Relaxed structures: amorphous SiO2/HfO2 with an oxide layer of 75% Y and 25% Sn

Each slab has the added oxide between SiO2 below and HfO2 above. Learned potentials melted, quenched and relaxed it. DFT then relaxed only its middle, for up to 12 steps.

A slab (Hf24O109Si24Sn2Y6), relaxed in r2SCAN:
165
Lattice="10.5 0 0 0 10.5 0 0 0 29" pbc="T T F"
O 7.549 8.555 5.062
O 9.002 6.321 5.244
O 10.416 8.448 5.199
O 5.518 10.246 5.407
O 6.22 2.295 5.594
Si 8.935 7.883 5.604
O 3.552 1.296 5.704
O 8.865 1.651 5.787
O 2.268 9.375 5.816
O 0.997 1.225 5.932
O 2.024 6.709 5.856
O 0.493 4.634 6.002
Si 5.123 1.172 6.084
O 8.237 4.099 6.053
Si 1.264 8.144 6.103
Si 6.49 9.203 6.141
Si 2.34 0.419 6.338
Si 7.66 2.62 6.306
Si 9.44 5.14 6.272
Si 1.809 5.321 6.722
Si 10.136 1.412 6.757
O 3.163 4.462 7.025
O 5.609 8.139 6.997
O 8.773 8.165 7.212
O 7.305 10.165 7.19
O 9.89 0.076 7.636
O 5.156 1.197 7.722
O 9.471 5.821 7.75
O 0.75 8.021 7.652
O 10.246 2.674 7.786
O 2.434 0.303 7.948
O 7.465 2.416 7.91
Si 8.641 9.618 7.914
O 1.423 5.681 8.275
O 5.323 3.706 8.422
Si 4.047 4.688 8.417
O 4.529 6.225 8.428
Si 0.167 6.698 8.448
Si 5.025 7.752 8.473
Si 6.013 2.256 8.619
O 3.753 8.69 8.889
Si 2.953 10.028 9.274
O 6.2 7.948 9.547
O 8.329 9.476 9.503
Sn 9.621 2.43 9.713
O 3.244 4.317 9.753
O 10.366 6.841 10.031
O 6.167 1.841 10.14
O 3.938 0.464 10.179
O 1.669 9.591 10.164
O 9.497 4.322 10.347
Si 7.189 8.817 10.489
Si 5.274 0.789 11.016
Si 10.301 5.524 11.027
Si 2.879 4.823 11.222
O 6.246 10.01 11.22
O 1.302 5.011 11.39
O 3.637 6.206 11.583
O 7.691 8.011 11.755
Si 1.411 9.512 11.767
O 10.305 9.699 12.07
O 3.351 3.611 12.206
O 4.976 1.559 12.411
O 1.85 8.014 12.366
O 2.262 0.128 12.491
O 9.613 5.924 12.454
Si 3.341 7.347 12.712
O 4.537 8.348 12.947
Si 4.728 3.083 12.95
O 5.969 4.029 12.974
Y 6.624 8.802 13.495
Si 9.73 10.305 13.512
O 8.144 10.381 13.691
Sn 9.834 7.355 13.796
O 10.431 1.188 13.946
Y 7.653 4.946 14.014
Y 2.243 1.456 14.085
O 3.131 6.481 14.119
O 7.975 7.124 14.422
O 4.075 2.898 14.455
O 10.304 9.103 14.517
O 9.215 3.865 14.771
O 3.762 0.231 14.992
O 0.591 6.392 14.972
Si 2.112 6.634 15.356
O 5.825 8.606 15.684
Y 9.714 2.236 15.787
O 6.477 4.663 15.906
O 1.376 1.632 16.117
Y 4.428 4.113 16.11
O 2.372 8.091 16.092
Hf 4.108 9.422 16.185
O 2.595 5.457 16.411
Y 7.079 8.251 17.464
O 8.168 2.865 17.649
O 8.361 6.405 17.584
O 5.421 10.317 17.726
O 8.097 10.318 17.685
O 5.555 3.043 17.839
O 2.917 3.147 17.796
O 0.291 3.197 17.83
Hf 7.108 4.826 17.819
O 5.698 6.339 17.789
O 2.847 10.156 17.815
O 0.309 10.116 17.87
O 0.65 6.631 17.976
Hf 1.664 1.395 18.057
Hf 1.598 4.773 18.137
Hf 1.478 8.515 18.073
Hf 6.923 1.326 18.249
O 3.575 7.871 18.258
O 3.216 5.057 19.346
Hf 9.517 6.58 19.313
Hf 4.266 3.127 19.408
Hf 9.491 3.06 19.419
O 8.435 8.304 19.364
Hf 9.413 10.074 19.364
Hf 4.308 10.161 19.405
O 8.429 4.786 19.498
Hf 4.66 6.541 19.469
O 3.161 1.39 19.585
O 2.995 8.305 19.596
O 8.309 1.348 19.736
O 0.397 1.401 19.78
O 0.387 8.411 19.84
O 5.601 8.397 19.832
O 5.647 1.318 19.867
O 0.448 4.802 19.857
O 5.74 4.773 19.853
O 4.504 3.1 21.52
O 9.756 3.103 21.51
O 4.505 6.597 21.52
O 9.757 6.596 21.51
O 4.509 10.097 21.518
O 9.76 10.095 21.51
O 1.784 3.092 21.712
O 7.031 3.096 21.715
O 1.784 6.591 21.714
O 7.033 6.594 21.716
O 1.786 10.092 21.709
O 7.034 10.095 21.711
Hf 0.674 1.341 21.994
Hf 5.921 1.344 22.004
Hf 0.67 4.842 21.997
Hf 5.919 4.846 22.005
Hf 0.673 8.341 21.995
Hf 5.922 8.345 22.003
Hf 3.254 3.091 23.104
Hf 8.509 3.095 23.098
Hf 3.256 6.591 23.104
Hf 8.51 6.593 23.099
Hf 3.256 10.091 23.101
Hf 8.51 10.093 23.096
O 2.109 1.34 23.525
O 4.552 1.345 23.475
O 7.364 1.344 23.525
O 9.804 1.347 23.464
O 2.108 4.839 23.527
O 4.549 4.846 23.478
O 7.362 4.844 23.528
O 9.802 4.847 23.471
O 2.109 8.343 23.526
O 4.551 8.344 23.475
O 7.363 8.346 23.526
O 9.804 8.343 23.466

A slab (Hf24O109Si24Sn2Y6), relaxed in r2SCAN:
165
Lattice="10.5 0 0 0 10.5 0 0 0 29" pbc="T T F"
O 5.884 4.93 5.074
O 6.747 2.186 5.161
O 7.482 9.965 5.227
O 4.007 6.961 5.359
O 6.456 7.503 5.372
O 4.28 2.982 5.524
O 2.395 1.121 5.643
O 2.08 8.963 5.567
Si 5.82 3.424 5.73
O 1.711 3.65 5.727
O 1.597 6.34 5.696
Si 5.43 6.338 5.802
Si 7.099 0.85 6.027
Si 2.645 7.499 6.048
Si 7.484 8.54 6.039
O 9.919 5.189 6.146
O 8.898 7.745 6.085
Si 2.865 2.581 6.164
Si 1.023 4.974 6.338
Si 1.762 10.338 6.397
O 0.201 0.15 6.727
O 5.765 0.5 6.927
O 8.332 1.097 7.047
Si 9.241 6.435 6.976
O 6.34 3.605 7.271
O 5.428 6.012 7.417
O 7.07 8.876 7.587
O 7.943 5.783 7.667
O 2.886 7.628 7.653
O 3.097 2.569 7.763
O 2.472 10.2 7.841
Si 9.657 0.679 7.857
O 1.308 4.886 7.94
Si 6.574 5.019 8.054
O 10.321 6.966 8.097
Si 6.027 9.979 8.177
Si 3.154 8.936 8.575
O 10.076 2.051 8.652
O 4.735 9.194 8.705
O 9.468 10.005 8.945
Si 0.556 5.84 9.002
O 6.599 0.313 9.425
Si 3.193 2.436 9.372
O 6.555 4.742 9.614
O 4.161 1.22 9.747
O 9.814 5.136 9.78
O 1.731 2.226 10.074
O 1.661 6.187 10.115
O 2.684 8.81 10.092
Si 0.138 2.095 10.173
O 3.762 3.736 10.194
Si 5.576 0.945 10.529
Si 9.597 9.784 10.551
O 0.27 8.741 10.915
O 10.246 0.761 11.041
Si 6.688 5.476 11.045
O 6.667 7.038 10.982
O 6.158 2.269 11.217
O 10.081 3.146 11.308
Si 9.628 4.72 11.326
Si 1.81 8.921 11.448
O 8.307 9.492 11.373
Si 4.096 4.043 11.745
Si 1.68 6.109 11.727
O 8.095 4.94 11.814
O 5.343 10.418 11.767
O 5.452 4.905 11.959
O 0.235 5.519 12.222
O 2.834 5.072 12.263
O 2.069 7.543 12.312
Y 6.622 8.704 12.33
O 2.065 10.205 12.336
O 3.978 2.998 12.985
Y 0.688 1.033 13.239
Y 5.927 1.679 13.265
O 7.021 10.263 13.934
O 6.332 7.003 13.971
O 6.84 3.311 14.484
Y 3.134 4.62 14.589
Sn 7.138 5.273 14.551
O 10.351 10.372 14.611
O 9.065 5.151 14.849
O 0.361 2.545 14.969
O 5.162 5.012 15.401
O 3.306 6.776 15.393
Si 6.499 10.226 15.455
O 5.654 1.113 15.555
O 1.414 5.209 15.785
Sn 5.234 7.149 15.84
O 5.43 9.078 15.778
Hf 10.22 4.073 15.96
O 3.37 2.982 16.161
Y 9.896 0.803 16.365
Y 5.562 3.049 16.402
O 7.101 6.384 16.436
O 7.795 10.146 16.482
O 8.79 2.812 16.961
Hf 2.441 6.397 17.203
O 4.267 7.208 17.728
O 1.161 1.363 17.848
Hf 2.47 2.938 17.912
O 0.713 4.115 17.898
O 1.238 7.773 17.912
O 6.284 4.402 18.177
O 6.712 1.239 18.32
O 3.249 4.813 18.281
O 6.439 8.177 18.345
Hf 7.479 6.391 18.387
Hf 7.679 9.736 18.482
O 9.534 10.468 18.625
Hf 7.808 3.013 18.756
O 8.799 4.948 18.934
O 8.884 7.877 18.869
O 4.116 2.529 19.044
O 4.157 9.866 19.538
Hf 4.844 7.981 19.634
Hf 0.258 8.07 19.557
Hf 0.342 1.075 19.676
Hf 4.828 4.697 19.726
Hf 5.253 0.992 19.779
Hf 0.059 4.407 19.756
O 9.397 2.589 19.856
O 6.367 6.22 20.091
O 1.447 2.845 20.152
O 0.859 6.246 20.161
O 3.852 6.357 20.215
O 1.145 9.786 20.217
O 6.713 9.973 20.247
O 6.419 2.869 20.299
O 5.297 8.052 21.85
O 0.048 1.065 21.852
O 5.299 1.062 21.854
O 0.044 4.552 21.863
O 5.295 4.552 21.856
O 0.046 8.051 21.852
O 2.572 1.055 22.043
O 2.568 8.049 22.041
O 7.82 8.057 22.047
O 7.823 1.058 22.05
O 2.569 4.551 22.056
O 7.82 4.555 22.059
Hf 1.453 2.802 22.342
Hf 6.704 2.806 22.344
Hf 1.452 6.299 22.341
Hf 6.705 6.305 22.339
Hf 1.457 9.803 22.329
Hf 6.707 9.807 22.337
Hf 4.038 1.052 23.434
Hf 9.292 1.056 23.437
Hf 4.04 4.55 23.439
Hf 9.288 4.554 23.445
Hf 4.037 8.049 23.429
Hf 9.289 8.055 23.434
O 0.08 2.802 23.816
O 5.328 2.804 23.813
O 0.079 6.307 23.813
O 5.328 6.304 23.806
O 0.08 9.807 23.797
O 5.328 9.803 23.801
O 2.889 2.798 23.868
O 8.141 2.805 23.873
O 2.89 6.305 23.865
O 8.139 6.31 23.867
O 2.89 9.8 23.855
O 8.141 9.806 23.865

A slab (Hf24O109Si24Sn2Y6), relaxed in r2SCAN:
165
Lattice="10.5 0 0 0 10.5 0 0 0 29" pbc="T T F"
O 0.84 8.941 5.009
O 9.098 7.178 5.252
O 5.346 7.885 5.328
O 3.725 9.862 5.272
O 8.989 4.465 5.514
O 6.382 10.398 5.463
O 1.665 0.791 5.576
O 8.192 1.866 5.669
O 2.261 3.598 5.74
O 4.191 5.452 5.705
O 6.791 5.821 5.729
Si 2.143 9.735 5.713
Si 9.937 8.491 5.788
Si 5.168 9.394 5.896
O 8.937 9.77 5.878
Si 8.383 5.905 5.998
Si 5.375 6.476 6.127
Si 7.77 0.373 6.177
Si 1.586 2.216 6.338
Si 9.028 3.075 6.366
O 0.037 2.566 6.544
Si 2.922 4.879 6.532
O 1.899 6.135 6.771
O 2.336 8.826 7.075
O 10.449 7.977 7.243
O 5.347 9.317 7.525
O 8.534 5.994 7.623
Si 1.474 7.513 7.551
O 2.355 1.893 7.725
O 5.153 6.781 7.724
O 7.542 0.557 7.772
O 8.458 3.424 7.864
O 3.437 4.273 7.963
Si 5.214 8.133 8.639
Si 8.52 4.809 8.734
Si 2.932 2.97 8.778
O 6.824 8.34 9.032
Si 7.578 9.817 8.95
O 10.127 4.901 9.099
O 1.786 7.235 9.096
O 9.138 9.512 9.123
O 4.048 2.336 9.755
O 1.689 3.442 9.782
O 4.264 8.511 9.847
Sn 0.304 10.133 9.986
O 7.752 4.779 10.144
O 6.824 0.014 10.207
Si 0.509 4.431 10.348
Si 2.209 6.809 10.619
O 7.924 2.289 10.748
O 3.334 0.153 11.02
O 3.614 6.199 11.048
O 1.085 5.748 11.101
Si 3.964 1.628 11.213
Si 7.012 1.122 11.314
Si 3.659 9.084 11.27
Si 8.293 3.766 11.358
O 9.945 3.778 11.409
O 2.192 8.305 11.372
O 9.862 10.149 11.709
O 5.489 1.466 11.824
O 3.093 2.41 12.307
O 4.545 8.862 12.591
O 7.622 0.532 12.728
O 7.562 3.946 12.738
Si 9.3 0.274 13.071
Y 4.208 6.494 13.148
O 9.928 1.68 13.455
O 4.468 4.291 13.542
Si 3.564 2.957 13.8
Y 5.772 0.122 14.043
O 9.653 5.299 14.328
O 6.144 6.278 14.283
O 9.394 9.736 14.263
O 4.579 1.871 14.459
Y 6.441 4.089 14.598
Y 10.456 3.342 14.665
O 2.271 3.361 14.69
O 2.884 6.448 14.748
O 6.77 8.86 14.77
Si 6.526 7.387 15.38
O 7.051 0.822 15.766
O 8.255 3.241 15.756
Sn 9.736 6.109 16.087
O 7.951 7.079 16.096
Y 8.616 9.402 16.212
Y 2.896 5.098 16.27
O 5.144 4.297 16.44
O 0.575 4.538 16.533
O 5.369 7.631 16.474
O 0 7.863 16.519
Si 8.047 1.853 16.559
O 9.466 1.015 16.667
O 7.237 2.101 18.019
O 9.495 5.9 18.146
O 4.169 6.011 18.147
O 6.947 9.486 18.207
O 1.695 2.566 18.306
O 1.606 6.109 18.307
O 1.567 9.603 18.338
O 4.391 9.616 18.279
O 9.591 9.552 18.31
O 4.582 2.464 18.381
Hf 5.436 4.405 18.446
O 6.727 6.051 18.403
O 9.706 2.66 18.453
Hf 5.511 7.816 18.507
Hf 0.237 0.842 18.599
Hf 0.361 7.893 18.55
Hf 5.555 0.721 18.678
Hf 0.345 4.293 18.662
Hf 3.015 2.528 19.822
Hf 8.17 6.023 19.801
Hf 2.924 6.085 19.848
Hf 8.2 9.489 19.835
Hf 2.948 9.564 19.811
Hf 8.257 2.584 19.863
O 4.056 4.34 19.985
O 9.339 7.722 19.961
O 4.08 7.788 19.988
O 4.093 0.769 20.141
O 9.325 0.783 20.066
O 6.798 4.122 20.127
O 9.342 4.37 20.155
O 1.542 0.825 20.27
O 6.794 0.779 20.274
O 1.571 4.318 20.301
O 1.569 7.818 20.291
O 6.798 7.841 20.261
O 7.942 2.549 21.944
O 7.945 6.035 21.944
O 7.94 9.537 21.943
O 2.694 2.538 21.953
O 2.696 6.044 21.951
O 2.692 9.54 21.952
O 0.168 2.542 22.138
O 5.416 2.542 22.139
O 0.171 6.043 22.143
O 5.419 6.041 22.137
O 0.166 9.542 22.138
O 5.415 9.542 22.139
Hf 1.285 0.792 22.434
Hf 6.532 0.792 22.427
Hf 1.288 4.292 22.435
Hf 6.539 4.292 22.43
Hf 1.287 7.793 22.436
Hf 6.534 7.792 22.426
Hf 3.953 2.54 23.534
Hf 9.2 2.541 23.528
Hf 3.956 6.04 23.532
Hf 9.2 6.039 23.53
Hf 3.95 9.54 23.535
Hf 9.198 9.54 23.527
O 2.659 0.79 23.906
O 7.909 0.793 23.892
O 2.664 4.293 23.904
O 7.911 4.293 23.905
O 2.662 7.793 23.908
O 7.91 7.789 23.896
O 5.102 0.791 23.959
O 10.349 0.791 23.956
O 5.106 4.291 23.957
O 10.353 4.29 23.958
O 5.104 7.79 23.956
O 10.351 7.793 23.96

A slab (Hf24O109Si24Sn2Y6), relaxed in r2SCAN:
165
Lattice="10.5 0 0 0 10.5 0 0 0 29" pbc="T T F"
O 9.739 0.756 5.072
O 1.187 9.284 5.201
O 9.006 8.667 5.399
O 8.738 3.546 5.498
O 8.251 6.157 5.483
Si 10.173 9.781 5.658
O 3.973 8.956 5.801
O 6.047 0.08 5.916
O 2.245 6.961 5.858
Si 9.345 2.083 5.982
O 5.645 2.652 6.008
O 3.972 4.904 6.007
O 6.487 8.022 6.069
Si 2.411 8.58 6.073
Si 8.047 7.609 6.196
Si 8.325 4.835 6.42
O 3.032 2.526 6.526
Si 5.438 9.182 6.476
O 0.265 2.458 6.648
Si 4.377 3.445 6.639
Si 6.451 1.424 6.72
O 8.058 1.578 6.842
Si 2.793 5.747 6.787
Si 1.647 2.975 7.28
O 1.712 4.614 7.258
O 6.914 4.845 7.267
O 10.213 9.863 7.279
O 9.506 5.06 7.533
O 2.159 9.079 7.609
O 8.411 7.379 7.805
O 3.34 6.514 8.099
O 5.422 9.258 8.119
O 4.755 3.789 8.2
O 0.404 7.352 8.202
Si 0.667 8.96 8.223
O 5.941 1.275 8.253
Si 9.608 6.411 8.431
Si 6.05 4.673 8.648
O 1.731 2.239 8.71
Si 5.999 10.393 9.12
O 5.408 5.856 9.514
O 6.925 3.648 9.562
Si 3.758 5.961 9.558
O 0.634 9.635 9.666
O 7.47 10.019 9.705
O 2.891 4.611 9.802
O 3.856 2.117 10.014
Si 2.554 3.028 9.955
O 9.25 6.001 9.972
O 5.201 0.143 10.511
O 3.47 6.987 10.745
O 0.06 1.548 10.921
Si 0.273 10.449 11.002
Si 7.099 3.057 11.061
Si 7.875 0 11.231
Si 4.659 1.486 11.224
O 7.893 1.645 11.16
Si 9.122 5.252 11.446
O 2.018 2.957 11.468
O 10.351 4.21 11.515
O 9.358 9.874 11.521
O 5.674 2.639 11.756
O 7.803 4.327 11.781
Si 0.485 2.765 11.96
O 1.484 10.117 12.016
Si 3.799 7.339 12.297
O 3.856 8.957 12.343
O 7.033 9.818 12.408
O 3.779 1.022 12.533
O 9.184 6.384 12.596
Si 2.884 10.142 12.775
O 5.079 6.7 13.022
O 2.505 6.862 13.192
Y 7.635 8.048 13.396
O 0.309 2.461 13.506
Y 0.507 6.797 14.008
O 9.66 8.417 14.2
O 2.624 10.192 14.354
O 2.938 3.557 14.454
Y 3.725 5.479 14.622
Y 3.816 1.742 14.879
O 6.091 2.11 15.116
O 7.5 9.014 15.328
O 8.91 4.072 15.436
Y 0.614 3.339 15.466
O 1.302 5.496 15.531
O 5.606 5.074 15.793
O 4.814 10.249 15.78
Hf 6.733 0.253 15.937
Sn 7.085 3.708 15.947
O 8.831 0.66 16.049
O 1.196 8.356 15.963
Hf 3.14 9.045 15.985
Hf 9.674 9.259 15.994
O 3.876 7.179 16.12
O 2.107 1.748 16.329
O 7.178 2.417 17.536
O 9.409 7.947 17.467
O 3.427 4.82 17.678
Hf 5.097 6.108 17.688
Y 1.703 6.341 17.652
O 2.885 9.992 17.728
O 10.381 2.451 17.783
O 6.993 4.956 17.861
O 7.083 10.317 17.855
O 10.41 10.319 17.855
O 10.213 5.302 18.021
Hf 1.539 1.107 18.087
Hf 8.719 1.215 18.17
O 6.574 7.469 18.246
Hf 8.446 6.386 18.417
O 3.8 7.371 18.622
O 1.346 7.865 19.232
O 1.86 2.617 19.343
O 5.024 2.649 19.356
Hf 6.774 3.58 19.418
Hf 10.397 3.85 19.394
Hf 10.254 8.961 19.443
Hf 6.885 9.091 19.419
Sn 3.437 3.885 19.485
Hf 3.173 8.987 19.482
O 8.621 2.597 19.659
O 5.152 5.186 19.797
O 1.648 5.063 19.871
O 8.601 7.793 19.858
O 5.058 9.824 19.86
O 1.533 10.36 19.922
O 8.603 10.386 19.855
O 8.574 5.08 19.959
O 3.346 3.913 21.558
O 6.834 3.91 21.561
O 10.321 3.912 21.555
O 3.356 9.165 21.551
O 6.846 9.162 21.556
O 10.336 9.163 21.553
O 3.341 1.192 21.744
O 10.337 1.191 21.746
O 6.84 1.192 21.753
O 3.344 6.439 21.754
O 6.84 6.441 21.759
O 10.338 6.438 21.753
Hf 1.59 0.081 22.031
Hf 5.092 0.077 22.034
Hf 8.588 0.077 22.037
Hf 1.589 5.332 22.038
Hf 5.092 5.327 22.047
Hf 8.586 5.326 22.044
Hf 3.338 2.663 23.139
Hf 6.836 2.664 23.146
Hf 10.333 2.664 23.138
Hf 3.347 7.918 23.138
Hf 6.844 7.917 23.145
Hf 10.342 7.915 23.139
O 1.58 3.962 23.505
O 5.086 3.96 23.523
O 8.579 3.961 23.522
O 1.597 9.216 23.502
O 5.097 9.214 23.514
O 8.593 9.213 23.516
O 1.587 1.523 23.556
O 5.083 1.517 23.562
O 8.589 1.518 23.564
O 1.593 6.776 23.562
O 5.091 6.772 23.57
O 8.595 6.77 23.568

A slab (Hf24O109Si24Sn2Y6), relaxed in r2SCAN:
165
Lattice="10.5 0 0 0 10.5 0 0 0 29" pbc="T T F"
O 0.157 7.94 5.224
O 8.508 2.124 5.257
O 2.84 7.321 5.307
O 8 7.351 5.268
O 0.565 1.267 5.411
O 2.162 9.77 5.421
O 5.884 2.443 5.496
O 5.411 6.386 5.472
O 3.276 1.653 5.628
O 7.429 4.682 5.625
O 9.048 9.944 5.622
Si 1.643 8.293 5.804
Si 9.534 1 5.89
Si 7.337 3.072 5.93
Si 6.974 6.236 5.943
Si 9.2 8.319 5.874
Si 1.981 0.748 6.037
Si 3.934 6.487 6.166
Si 4.66 1.943 6.446
O 3.195 5.057 6.391
O 4.979 0.571 7.262
O 1.437 8.235 7.401
O 9.583 1.3 7.493
O 7.467 2.858 7.538
O 4.41 3.12 7.535
O 7.012 6.582 7.545
O 9.196 7.953 7.477
O 4.149 7.168 7.608
O 1.915 0.639 7.682
Si 3.121 4.091 7.679
O 1.792 3.168 7.811
O 7.395 0.229 8.108
Si 8.22 1.629 8.296
Si 5.835 0.018 8.515
Si 8.152 7.243 8.505
Si 1.863 1.843 8.774
O 5.399 9.013 8.761
O 3.395 4.91 9.049
Si 4.271 7.907 9.023
Si 1.352 8.082 8.995
O 8.839 6.043 9.351
O 2.834 8.473 9.514
O 0.23 9.137 9.482
O 0.878 6.617 9.614
O 8.044 8.474 9.614
O 0.556 1.614 9.746
O 3.081 1.948 9.814
O 8.498 2.073 9.82
O 5.986 4.591 9.818
O 5.801 0.717 9.98
Si 4.585 5.287 10.136
O 4.801 6.896 10.145
Si 9.412 8.948 10.407
Si 10.015 6.274 10.471
Si 9.787 1.435 10.675
O 9.328 10.433 11.066
Y 7.125 3.516 11.159
O 9.729 7.643 11.345
O 9.806 4.98 11.411
Sn 3.259 2.99 11.504
Si 5.618 0.834 11.599
O 1.474 3.764 11.62
O 4.011 4.815 11.575
O 5.212 2.412 11.739
O 9.71 2.401 11.969
O 4.398 10.405 12.112
Si 0.061 3.82 12.314
O 7.014 0.777 12.419
O 7.223 4.273 13.037
O 1.993 9.698 12.976
O 2.802 1.828 13.08
Si 3.225 0.22 13.225
O 9.26 9.327 13.718
O 10.443 4.008 13.878
Hf 8.217 0.442 14.1
Sn 0.617 9.082 14.298
Si 6.867 4 14.572
O 3.928 0.372 14.68
O 5.24 3.898 14.817
O 4.994 8.353 14.943
O 9.797 1.125 14.99
O 7.748 2.708 15.11
O 0.711 7.383 15.274
Y 3.497 2.554 15.413
O 7.295 5.348 15.41
Y 5.234 6.344 15.413
O 6.979 0.034 15.598
Hf 10.041 3.131 15.651
O 1.519 10.066 15.688
Hf 5.136 9.887 16.048
O 1.339 2.416 16.082
O 3.389 6.02 16.407
O 4.797 1.439 16.793
O 9.62 4.655 16.86
Hf 0.623 0.586 17.068
Y 7.216 1.743 17.203
O 6.417 7.016 17.17
Hf 0.854 7.441 17.239
O 9.489 1.92 17.415
Hf 7.944 5.596 17.411
O 10.07 9.152 17.369
O 3.365 3.663 17.534
O 6.875 3.901 17.689
Si 3.233 5.272 17.825
O 2.314 8.533 17.937
O 5.569 9.384 18.017
O 2.34 0.776 18.128
O 1.741 5.764 18.355
O 9.585 6.86 18.438
Hf 3.905 1.964 18.642
O 4.489 5.683 18.826
O 5.941 1.772 19.002
Hf 5.745 7.348 19.045
O 8.026 0.244 19.075
O 0.308 0.115 19.304
Hf 9.385 9.035 19.273
O 7.092 5.832 19.388
Y 9.527 1.914 19.65
Hf 6.091 4.046 19.607
Hf 2.385 9.666 19.551
Hf 6.034 10.335 19.745
O 4.03 0.394 19.93
Y 0.264 5.514 19.973
O 7.367 8.483 20.003
O 4.239 3.291 20.125
O 0.509 3.393 20.11
O 0.649 8.235 20.131
O 4.27 8.379 20.103
O 7.77 3.154 20.205
O 2.409 4.526 21.768
O 5.907 4.533 21.766
O 9.408 4.527 21.764
O 2.41 9.775 21.767
O 5.908 9.782 21.764
O 9.405 9.778 21.765
O 2.407 1.997 21.96
O 5.907 2.005 21.958
O 9.408 2 21.96
O 2.407 7.247 21.962
O 9.408 7.25 21.955
O 5.907 7.255 21.965
Hf 0.659 3.114 22.25
Hf 4.157 3.118 22.25
Hf 7.658 3.119 22.247
Hf 0.658 8.364 22.247
Hf 7.658 8.369 22.248
Hf 4.156 8.367 22.252
Hf 5.907 0.532 23.348
Hf 9.406 0.529 23.35
Hf 9.407 5.78 23.347
Hf 2.407 0.528 23.352
Hf 2.407 5.778 23.353
Hf 5.907 5.781 23.353
O 0.657 4.484 23.721
O 4.158 4.486 23.724
O 7.658 4.486 23.721
O 0.656 9.734 23.718
O 4.159 9.736 23.725
O 7.657 9.736 23.723
O 0.657 1.675 23.779
O 4.157 1.677 23.776
O 7.656 1.679 23.773
O 0.654 6.926 23.776
O 4.155 6.927 23.78
O 7.66 6.929 23.775

A slab (Hf24O109Si24Sn2Y6), relaxed in r2SCAN:
165
Lattice="10.5 0 0 0 10.5 0 0 0 30" pbc="T T F"
O 2.934 7.616 5.433
O 2.021 5.082 5.586
O 2.283 10.496 5.801
O 10.009 3.853 5.952
O 4.697 5.555 5.991
Si 3.159 6.142 6.117
O 1.854 2.555 6.206
O 7.084 4.106 6.207
Si 2.674 8.983 6.314
Si 1.091 3.98 6.384
O 6.705 0.15 6.565
Si 2.622 1.268 6.785
O 4.266 1.364 6.772
Si 8.585 3.684 6.798
O 9.384 10.019 6.761
Si 6.032 5.204 6.881
O 4.204 9.258 6.892
O 8.49 2.088 7.142
O 6.965 6.523 7.134
O 1.292 8.655 7.146
Si 5.177 0.056 7.171
Si 8.154 0.487 7.292
O 9.471 7.399 7.364
Si 10.236 8.835 7.557
O 2.877 6.383 7.704
O 1.141 4.42 7.951
O 8.774 4.814 7.978
Si 8.352 6.4 7.997
O 2.164 1.002 8.344
O 5.543 4.683 8.354
O 5.476 10.496 8.734
Si 2.068 5.465 8.767
O 8.065 0.122 8.87
O 10.206 9.215 9.138
O 8.089 6.881 9.483
O 3.253 4.715 9.635
Si 4.862 4.846 9.804
O 1.195 6.39 9.755
Si 1.806 1.006 9.906
Si 9.377 10.377 9.876
O 0.182 0.868 10.017
Si 4.597 10.232 10.141
O 2.942 10.357 10.28
O 5.299 6.291 10.375
O 4.987 8.752 10.66
O 2.087 2.334 10.819
O 5.503 3.761 10.838
Si 8.255 6.589 11.032
O 5.088 0.714 11.332
O 8.773 10.068 11.333
O 7.683 5.16 11.447
Si 0.836 6.325 11.36
Si 5.536 7.47 11.435
O 9.748 6.736 11.536
O 1 4.727 11.666
O 7.238 7.742 11.689
Si 6.704 3.946 11.921
O 10.335 2.365 12.033
O 7.664 2.64 11.996
Si 1.244 3.167 11.96
O 1.609 7.332 12.302
Si 4.741 0.313 12.881
Si 9.006 2.512 12.913
O 5.095 7.072 12.912
Hf 7.964 9.497 13.043
O 3.694 9.593 13.194
O 2.029 3.129 13.391
O 6.16 4.341 13.394
O 6.138 10.277 13.52
O 4.134 1.611 13.623
Y 1.449 9.029 13.661
O 8.744 1.112 13.815
O 9.275 3.716 13.903
O 9.593 8.897 13.976
O 1.636 0.619 14.199
Si 2.632 1.851 14.235
Sn 6.488 5.99 14.397
O 6.981 7.996 14.404
Y 4.679 8.408 14.8
O 4.78 6.203 15.377
O 2.483 8.118 15.424
Si 8.499 1.323 15.458
O 8.207 5.882 15.473
O 2.944 2.418 15.749
O 7.504 2.567 15.716
Y 9.694 4.245 15.849
Y 8.653 8.107 15.847
O 7.863 10.399 15.898
O 1.304 5.312 16.049
Y 3.437 4.52 16.106
O 9.838 1.777 16.313
Sn 1.546 7.098 16.872
O 0.013 8.297 16.946
O 5.19 9.18 16.938
O 5.377 4.378 17.189
O 5.55 1.392 17.484
Hf 6.781 2.996 17.571
Y 3.403 1.399 17.731
O 8.564 4.012 17.789
Hf 6.796 10.264 17.756
O 8.065 8.73 17.854
O 3.043 6.83 18.242
Hf 9.978 1.716 18.415
O 3.24 3.63 18.376
O 7.938 1.334 18.483
O 1.505 1.499 18.625
O 0.384 3.582 18.576
O 0.497 6.486 18.654
Hf 4.338 8.467 18.681
O 5.666 6.797 18.849
O 2.987 9.909 18.776
O 10.292 10.29 18.91
Hf 9.757 8.364 18.995
Hf 4.837 4.985 19.112
O 8.51 6.657 19.235
Hf 9.579 4.974 19.274
O 6.222 3.64 19.485
O 6.043 9.405 19.591
Hf 1.857 3.249 20.043
Hf 1.481 0.02 20.239
O 1.023 8.456 20.197
Hf 1.933 6.695 20.259
Hf 6.99 7.415 20.305
O 3.27 4.986 20.444
O 2.94 1.582 20.559
O 3.813 7.941 20.597
O 8.454 8.935 20.604
O 0.147 1.696 20.667
O 8.574 4.243 20.788
O 0.628 5.026 20.758
O 5.608 1.475 20.896
O 5.812 5.544 21.279
Hf 6.713 3.41 21.435
Hf 6.747 10.443 21.47
O 7.83 1.801 21.726
O 8.257 6.729 21.876
O 6.262 8.252 22.092
O 2.735 10.06 22.09
O 2.37 3.416 22.215
O 2.589 6.676 22.23
O 0.246 10.035 22.214
Hf 3.946 1.424 22.352
Hf 9.552 1.281 22.504
O 4.995 3.242 22.505
Hf 3.889 5.037 22.53
Hf 9.585 5.104 22.47
O 0.132 6.894 22.468
Hf 4.177 8.461 22.539
O 10.241 3.2 22.709
O 5.173 10.384 22.777
Hf 9.248 8.403 22.875
O 8.245 10.197 22.873
O 7.676 4.616 23.25
Hf 6.803 6.48 23.328
O 4.807 6.627 23.59
Hf 1.553 10.133 23.803
Hf 1.377 3.249 23.91
Hf 1.492 6.787 23.929
O 2.765 1.465 24.015
O 0.261 1.284 24.197
O 2.758 4.891 24.238
O 0.282 5.074 24.25
O 2.846 8.512 24.169
O 8.078 7.607 24.28
O 0.319 8.544 24.354
